Relaxed structures: In0.5Ga0.5P/In0.5Al0.375Ga0.125As0.9375P0.0625 on GaAs(001)

Each layer is strained to the substrate's lattice, and an alloy is one quasirandom cell.

Bulk In0.5Al0.375Ga0.125As0.9375P0.0625, strained in its (001) plane (6 Al, 15 As, 2 Ga, 8 In and 1 P atoms), relaxed in r2SCAN+rVV10:
32
Lattice="7.9917 0 0 0 7.9917 0 0 0 12.1204" pbc="T T T"
Ga 4.031 4.039 0.705
In 7.957 4.064 0.665
In 7.952 7.915 0.662
In 4.03 7.96 0.707
As 2.092 4.003 2.143
As 5.897 4.111 2.261
As 1.981 7.99 2.259
As 6.004 7.884 2.377
In 2.035 2.035 3.833
In 5.962 2.033 3.831
In 2.035 5.96 3.84
Al 5.958 5.964 3.835
As 7.884 5.878 5.301
As 0.003 2.102 5.42
As 4.106 5.985 5.418
As 3.999 1.991 5.538
Al 4.024 4.029 6.885
Al 7.958 4.029 6.867
Ga 4.031 7.945 6.889
In 7.957 7.953 6.869
As 1.988 4.122 8.233
As 5.997 4.009 8.344
As 2.094 7.877 8.349
As 5.894 7.984 8.46
In 2.039 2.037 9.792
Al 5.96 2.036 9.796
Al 1.984 5.959 9.832
Al 6.007 5.961 9.833
P 7.99 5.99 11.132
As 7.888 1.993 11.241
As 3.997 5.893 11.246
As 4.109 2.105 11.363

A superlattice of the two layers (7 Al, 23 As, 15 Ga, 26 In and 25 P atoms), relaxed in r2SCAN:
96
Lattice="7.9917 0 0 0 7.9917 0 0 0 35.1802" pbc="T T T"
Ga 4.022 4.027 0.691
Ga 7.955 4.039 0.694
Ga 4.033 7.953 0.707
In 7.961 7.953 0.701
P 1.996 4.022 1.935
P 5.985 4.083 2.047
P 2.11 7.978 2.047
P 5.885 7.892 2.159
In 2.043 2.041 3.5
In 5.959 2.028 3.531
Ga 5.95 5.95 3.502
In 2.033 5.96 3.535
P 7.871 5.988 4.857
P 0.013 1.991 4.976
P 4.111 5.884 4.983
P 3.993 2.11 5.1
Ga 4.037 4.035 6.447
In 7.956 4.029 6.435
In 7.947 7.947 6.438
In 4.031 7.958 6.44
P 2.105 4.105 7.794
P 5.89 3.998 7.91
P 1.993 7.878 7.908
P 5.989 0.005 8.023
In 2.029 2.029 9.249
Ga 2.035 5.955 9.242
Ga 5.954 2.034 9.269
Ga 5.962 5.964 9.255
P 0.003 5.889 10.499
P 7.882 2.104 10.608
P 3.997 5.988 10.606
P 4.098 1.994 10.713
Ga 7.953 4.034 11.944
Ga 4.022 4.025 11.956
Ga 4.031 7.952 11.968
In 7.958 7.957 11.964
P 1.992 3.992 13.193
P 2.108 0.009 13.308
P 5.987 4.104 13.301
P 5.882 7.876 13.417
In 2.041 2.041 14.79
In 5.96 2.031 14.757
Ga 5.949 5.95 14.775
In 2.031 5.957 14.762
P 7.886 5.985 16.115
P 7.979 1.994 16.235
P 4.09 5.888 16.239
P 4.021 2.107 16.354
Ga 4.038 4.033 17.695
In 7.951 4.028 17.704
In 7.942 7.947 17.694
In 4.034 7.961 17.707
As 2.105 4.02 19.144
As 5.884 4.091 19.272
As 1.989 7.982 19.261
As 5.992 7.9 19.389
In 2.048 2.04 20.813
In 5.953 2.035 20.844
In 2.038 5.963 20.841
Al 5.956 5.962 20.817
As 7.879 5.877 22.279
As 0.013 2.105 22.396
As 4.112 5.983 22.401
As 3.992 1.991 22.533
Al 7.959 4.029 23.836
In 7.959 7.954 23.834
Al 4.024 4.031 23.86
Ga 4.032 7.94 23.864
As 1.988 4.125 25.194
As 5.999 4.01 25.303
As 2.094 7.875 25.309
As 5.898 7.984 25.419
In 2.042 2.038 26.737
Al 5.962 2.036 26.741
Al 1.983 5.96 26.781
Al 6.01 5.962 26.78
P 0 5.989 28.068
As 7.889 1.994 28.176
As 3.998 5.894 28.18
As 4.113 2.105 28.298
Ga 4.033 4.04 29.747
In 7.959 4.064 29.709
In 7.952 7.915 29.706
In 4.029 7.96 29.753
As 2.094 3.998 31.176
As 1.979 0.01 31.297
As 5.899 4.122 31.292
As 6.006 7.874 31.414
In 5.972 2.038 32.832
In 2.033 2.044 32.874
In 2.035 5.961 32.851
Al 5.959 5.96 32.873
As 7.901 5.888 34.315
As 7.977 2.104 34.44
As 4.088 5.993 34.426
As 4.027 1.991 34.532
